Relaxed surfaces of Si2Cu11Au7 (C2/m)

Miller indices refer to the conventional cell with roughly a = 17.3 Å, b = 8.1 Å, c = 8.1 Å, beta = 103.5°. A slab's termination, or an adsorbate's site, needn't be the most stable one. Unless it was free, the lattice is the bulk crystal's, which may come from another functional.

A (100) slab (28 Au, 44 Cu and 8 Si atoms), relaxed in r2SCAN:
80
Lattice="8.0894 0 0 0 8.0953 0 0 0 28.9925" pbc="T T F"
Au 0.018 0 7.059
Au 4.073 4.048 7.053
Au 2.113 1.946 7.185
Au 6.027 1.965 7.187
Au 0.013 4.048 7.178
Au 2.113 6.149 7.185
Au 6.027 6.131 7.187
Cu 4.049 0 7.608
Cu 2.089 4.048 8.834
Cu 6.191 0 8.927
Cu 0.018 1.976 8.876
Cu 4.076 2.143 8.931
Cu 6.043 4.048 8.904
Cu 4.076 5.952 8.931
Cu 0.018 6.119 8.876
Cu 1.904 0 8.954
Si 4.056 0 10.135
Si 0.047 4.048 10.219
Cu 6.114 2.021 10.341
Cu 2.029 2.073 10.314
Cu 2.029 6.022 10.314
Cu 6.114 6.074 10.341
Si 4.037 4.048 10.448
Si 8.08 0 10.472
Cu 2.174 0 11.651
Cu 5.902 0 11.708
Cu 4.051 1.892 11.674
Cu 0.036 2.139 11.716
Cu 6.174 4.048 11.689
Cu 0.036 5.957 11.716
Cu 4.051 6.203 11.674
Cu 1.951 4.048 11.758
Au 0.022 0 13.317
Au 6.038 2.015 13.411
Au 4.049 4.048 13.388
Au 6.038 6.08 13.411
Au 2.089 1.967 13.454
Au 2.089 6.128 13.454
Cu 4.034 0 13.556
Au 0.038 4.048 13.607
Au 6.08 0 15.385
Cu 2.084 4.048 15.437
Au 4.029 2.081 15.538
Au 4.029 6.015 15.538
Au 2.069 0 15.605
Au 0.079 2.032 15.581
Au 0.079 6.063 15.581
Au 6.095 4.048 15.676
Cu 4.167 0 17.234
Cu 8.033 0 17.304
Cu 6.082 1.909 17.276
Cu 2.066 2.155 17.318
Cu 0.215 4.048 17.285
Cu 3.943 4.048 17.341
Cu 2.066 5.94 17.318
Cu 6.082 6.186 17.276
Si 2.08 0 18.544
Si 6.127 4.048 18.521
Cu 0.004 2.027 18.651
Cu 4.089 1.975 18.679
Cu 0.004 6.068 18.651
Cu 4.089 6.121 18.679
Si 6.07 0 18.774
Si 2.062 4.048 18.858
Cu 4.214 4.048 20.038
Cu 0.075 0 20.088
Cu 2.041 1.905 20.062
Cu 6.099 2.071 20.116
Cu 8.015 4.048 20.065
Cu 6.099 6.024 20.116
Cu 2.041 6.191 20.062
Cu 4.028 0 20.158
Cu 2.069 4.048 21.384
Au 6.105 0 21.814
Au 0.091 2.083 21.806
Au 4.005 2.102 21.807
Au 0.091 6.012 21.806
Au 4.005 5.994 21.807
Au 2.044 0 21.94
Au 6.099 4.048 21.933

A (001) slab (28 Au, 44 Cu and 8 Si atoms), relaxed in r2SCAN with the first 36 atoms held:
80
Lattice="8.0953 0 0 4.0476 8.6236 0 0 0 29.4498" pbc="T T F"
Cu 1.977 3.239 11.509
Cu 6.118 3.239 11.509
Si 4.048 1.888 11.824
Si 8.095 1.888 11.824
Cu 1.977 0.536 12.139
Cu 6.118 0.536 12.139
Au 8.095 7.433 12.536
Cu 4.048 7.415 12.564
Au 6.102 5.402 13.015
Au 10.089 5.402 13.015
Cu 8.095 3.696 13.416
Cu 4.048 3.702 13.473
Cu 2.023 2.348 13.793
Cu 6.072 2.348 13.793
Cu 4.048 1.009 14.125
Cu 8.095 0.993 14.062
Au 6.036 7.938 14.474
Au 10.155 7.938 14.474
Au 4.048 5.928 14.976
Au 8.095 5.873 15.025
Cu 2.039 4.176 15.426
Cu 6.056 4.176 15.426
Si 4.048 2.831 15.757
Si 8.095 2.831 15.757
Cu 2.039 1.487 16.087
Cu 6.056 1.487 16.087
Au 4.048 8.414 16.488
Au 8.095 8.358 16.537
Au 6.107 6.348 17.04
Au 10.084 6.348 17.04
Cu 4.048 4.654 17.389
Cu 8.095 4.67 17.451
Cu 2.023 3.315 17.721
Cu 6.072 3.315 17.721
Cu 4.048 1.961 18.04
Cu 8.095 1.967 18.097
Au 8.095 3.488 7.324
Au 4.048 3.904 7.34
Cu 2.223 2.07 7.522
Cu 5.873 2.07 7.522
Si 4.048 0.61 7.906
Si 8.095 1.089 7.992
Cu 5.925 8.247 8.167
Cu 10.266 8.247 8.167
Au 4.048 6.489 8.473
Au 8.095 6.679 8.463
Au 6.185 4.593 9.075
Au 10.006 4.593 9.075
Cu 4.048 2.675 9.579
Cu 8.095 2.934 9.804
Cu 1.958 1.407 9.866
Cu 6.137 1.407 9.866
Cu 8.095 0.011 10.249
Cu 4.048 0.1 10.254
Au 6.042 6.983 10.6
Au 10.149 6.983 10.6
Au 4.048 4.927 11.06
Cu 8.095 5.091 11.087
Au 2.02 0.228 18.526
Au 6.075 0.228 18.526
Cu 8.095 6.864 18.825
Au 4.048 6.884 18.995
Cu 6.106 5.192 19.385
Cu 10.084 5.192 19.385
Si 4.048 3.773 19.568
Si 8.095 3.813 19.649
Cu 2.016 2.401 19.945
Cu 6.079 2.401 19.945
Cu 8.095 0.513 20.419
Au 4.048 0.24 20.547
Cu 8.095 5.686 21.07
Cu 4.048 5.399 21.238
Au 5.955 7.133 21.215
Au 10.235 7.133 21.215
Cu 6.133 4.211 21.614
Cu 10.057 4.211 21.614
Cu 4.048 2.742 21.656
Cu 8.095 2.734 21.7
Au 1.954 1.178 22.171
Au 6.141 1.178 22.171

A (110) slab (28 Au, 44 Cu and 8 Si atoms), relaxed in r2SCAN with the first 36 atoms held:
80
Lattice="8.0894 0 0 -2.0122 9.3113 0 0 0 28.9204" pbc="T T F"
Si 2.032 5.792 11.36
Si 6.077 5.792 11.36
Au -0.033 2.098 11.79
Au 4.101 2.118 11.794
Cu -0.044 7.046 11.965
Cu 4.107 7.041 11.963
Cu 6.086 3.683 12.537
Cu 2.025 3.659 12.594
Au 2.034 8.609 12.72
Cu 6.074 8.659 12.744
Cu 0.01 4.923 13.187
Cu 4.055 4.902 13.177
Au 1.996 1.157 13.617
Au 6.103 1.188 13.632
Cu 6.068 6.183 13.744
Cu 2.04 6.153 13.798
Cu 0.015 2.791 14.406
Cu 4.045 2.78 14.4
Au -0.036 7.738 14.507
Au 4.098 7.753 14.52
Si 2.032 4.033 15.005
Si 6.077 4.033 15.005
Au -0.033 0.312 15.49
Au 4.101 0.327 15.503
Cu 0.02 5.286 15.61
Cu 4.05 5.275 15.605
Cu 2.025 1.913 16.212
Cu 6.086 1.883 16.267
Au 2.069 6.909 16.393
Au 6.052 6.878 16.378
Cu 4.055 3.142 16.823
Cu 0.01 3.163 16.834
Cu 4.068 8.718 17.267
Au 0.019 8.768 17.291
Cu 2.04 4.407 17.416
Cu 6.068 4.382 17.473
Cu -0.115 6.479 7.349
Cu 4.218 6.491 7.338
Si 2.045 7.432 7.814
Si 6.101 7.918 7.754
Au -0.278 3.886 8.294
Au 4.337 3.966 8.298
Cu 2.019 5.17 8.357
Cu 0.159 8.784 8.386
Cu 3.945 8.766 8.359
Au -0.022 1.01 8.795
Cu 6.104 5.742 8.898
Au 4.137 1.244 8.975
Au 1.983 2.888 9.747
Cu 3.773 6.543 9.654
Cu 0.314 6.554 9.667
Cu 6.106 2.799 9.993
Cu 2.043 8.17 10.141
Cu 6.09 7.867 10.22
Cu -0.027 4.464 10.812
Cu 4.067 4.463 10.814
Au 1.934 0.22 10.931
Au 6.171 0.212 10.917
Cu -0.038 1.031 18.028
Cu 4.153 0.977 18.015
Au -0.019 6.002 18.165
Au 4.066 6.039 18.177
Si 2.068 2.194 18.592
Si 6.092 2.289 18.609
Cu 0.059 3.583 19.172
Cu 4.047 3.577 19.18
Au 6.018 7.997 19.16
Au 2.035 8.056 19.407
Cu 6.079 0.246 19.808
Cu 1.947 0.193 19.918
Cu 6.058 5.185 19.963
Au 2.01 5.313 20.114
Cu 3.992 1.414 20.421
Cu -0.013 1.496 20.472
Cu 6.015 2.702 20.89
Cu 2.02 2.791 20.867
Au -0.19 6.927 20.861
Au 4.197 6.925 20.88
Au -0.129 4.16 21.629
Au 4.125 4.194 21.643

A (201) slab (28 Au, 44 Cu and 8 Si atoms), relaxed in r2SCAN with the first 34 atoms held:
80
Lattice="8.0953 0 0 4.0476 13.1286 0 0 0 23.7257" pbc="T T F"
Cu 2.023 4.676 9.914
Cu 6.072 4.676 9.914
Au 6.102 9.752 10.063
Au 10.089 9.752 10.063
Cu 6.118 7.118 10.153
Cu 10.072 7.118 10.153
Au 8.095 1.116 11.039
Cu 4.048 3.784 10.981
Cu 8.095 3.822 11.023
Au 4.048 1.101 11.112
Si 4.048 6.224 11.215
Si 8.095 6.224 11.215
Au 4.048 11.348 11.318
Cu 8.095 8.626 11.407
Cu 4.048 8.665 11.449
Au 8.095 11.333 11.39
Cu 1.977 5.331 12.277
Cu 6.118 5.331 12.277
Au 1.993 2.696 12.367
Au 6.102 2.696 12.367
Cu 6.072 7.773 12.515
Cu 10.118 7.773 12.515
Cu 6.056 10.215 12.728
Cu 10.134 10.215 12.728
Au 6.107 12.921 12.718
Au 10.084 12.921 12.718
Cu 8.095 6.849 13.543
Au 4.048 4.187 13.629
Cu 4.048 6.9 13.584
Cu 8.095 4.189 13.662
Si 4.048 9.336 13.798
Si 8.095 9.336 13.798
Cu 4.048 1.355 13.934
Au 8.095 1.357 13.967
Au 5.933 9.031 7.318
Au 10.26 9.031 7.317
Cu 5.935 11.701 7.408
Cu 10.258 11.701 7.407
Cu 2.006 1.129 7.624
Cu 6.09 1.129 7.624
Cu 2.034 3.604 7.703
Cu 6.063 3.604 7.704
Au 6.236 6.248 7.695
Au 9.955 6.248 7.696
Au 8.096 10.531 8.037
Cu 8.096 13.089 8.107
Si 4.048 2.407 8.162
Cu 4.048 13.053 8.231
Si 8.096 2.349 8.27
Cu 4.048 4.865 8.439
Cu 8.096 4.704 8.514
Cu 4.048 10.549 8.539
Au 4.048 7.712 8.797
Cu 8.096 7.966 8.793
Cu 2.072 2.243 9.804
Cu 6.021 2.243 9.804
Au 6.104 12.628 9.805
Au 10.086 12.628 9.805
Cu 4.047 11.727 13.871
Cu 8.095 11.745 13.915
Au 2.012 5.913 14.914
Au 6.083 5.913 14.915
Cu 6.063 8.752 14.986
Cu 10.127 8.753 14.986
Au 2.02 3.06 15.34
Au 6.074 3.06 15.339
Cu 6.062 11.266 15.283
Cu 10.126 11.266 15.285
Cu 2.046 0.514 15.502
Cu 6.048 0.514 15.502
Cu 4.046 10.095 16.016
Cu 8.094 10.11 16.012
Au 8.096 7.509 16.117
Si 4.046 12.528 16.139
Si 8.095 12.544 16.128
Au 4.048 7.491 16.168
Cu 4.047 1.794 16.349
Au 8.096 4.63 16.375
Cu 8.094 1.794 16.482
Au 4.048 4.651 16.464
